Relaxed point defects in ZrO2 (P21/c)

Each is one defect in a periodic cell, named by the atoms that it adds and removes. Nearby atoms may have rearranged, and its site needn't be the most stable one. Unless it was free, the lattice is the bulk crystal's, which may come from another functional.

One interstitial Ni atom (NiO48Zr24), relaxed in r2SCAN with the lattice free:
73
Lattice="-6.1227 -5.2235 5.3126 -6.115 5.224 5.3218 8.8574 -0.0124 -21.1159" pbc="T T T"
O 5.29 0.859 -17.681
Zr 7.029 -0.245 -17.413
Zr 4.085 -2.857 -16.939
Zr 4.079 2.358 -16.94
O 2.981 -1.289 -15.715
O 2.973 3.926 -15.704
O 4.824 1.689 -15.027
Zr 3.637 0.176 -14.296
O 2.033 -3.901 -13.314
O 2.066 1.309 -13.281
O 2.53 -1.357 -13.069
O 2.504 3.855 -13.083
O 4.443 0.853 -12.369
O -0.816 0.858 -12.337
Zr 0.912 -0.254 -12.061
O -0.334 -1.76 -11.352
O -0.301 3.48 -11.358
Ni 4.423 -0.019 -10.585
O 1.506 1.265 -10.638
O 1.95 -1.333 -10.418
O -1.292 1.72 -9.708
Zr 0.466 2.813 -9.457
Zr 0.416 -2.424 -9.445
Zr -2.491 0.205 -8.99
Zr 2.546 0.181 -8.949
O -0.763 -0.898 -8.707
O -0.711 4.336 -8.725
O 1.024 1.348 -7.976
O 1.546 -1.361 -7.779
O -1.767 0.846 -7.061
Zr -0.036 -0.242 -6.775
Zr -2.988 -2.845 -6.341
Zr -2.961 2.366 -6.348
O -1.221 -1.773 -6.085
O -1.202 3.474 -6.108
O -4.535 1.233 -5.366
O 0.663 1.261 -5.372
O -4.055 -1.299 -5.164
O 1.143 -1.27 -5.17
O -2.171 1.735 -4.451
O -2.19 -3.512 -4.428
Zr -0.431 -2.404 -4.188
Zr -0.404 2.807 -4.195
Zr -3.356 0.204 -3.761
O -1.625 -0.884 -3.475
O -4.938 1.323 -2.757
O -4.416 -1.386 -2.56
O -2.681 -4.374 -1.811
O -2.629 0.86 -1.829
Zr -5.938 -0.218 -1.587
Zr -0.901 -0.242 -1.546
Zr -3.858 -2.851 -1.079
Zr -3.808 2.387 -1.091
O -2.1 -1.758 -0.828
O -5.342 1.296 -0.118
O -4.898 -1.302 0.102
O -3.091 -3.518 0.822
O -3.058 1.722 0.816
Zr -4.304 0.216 1.525
O -7.835 -0.891 1.833
O -2.576 -0.896 1.801
O -5.896 -3.892 2.548
O -5.922 1.319 2.533
O -5.458 -1.347 2.745
O -5.425 3.863 2.778
Zr -7.029 -0.213 3.76
O -8.216 -1.726 4.491
O -6.365 -3.964 5.168
O -6.373 1.251 5.179
Zr -7.471 -2.396 6.404
Zr -7.477 2.819 6.404
Zr -10.421 0.207 6.877
O -8.682 -0.897 7.145
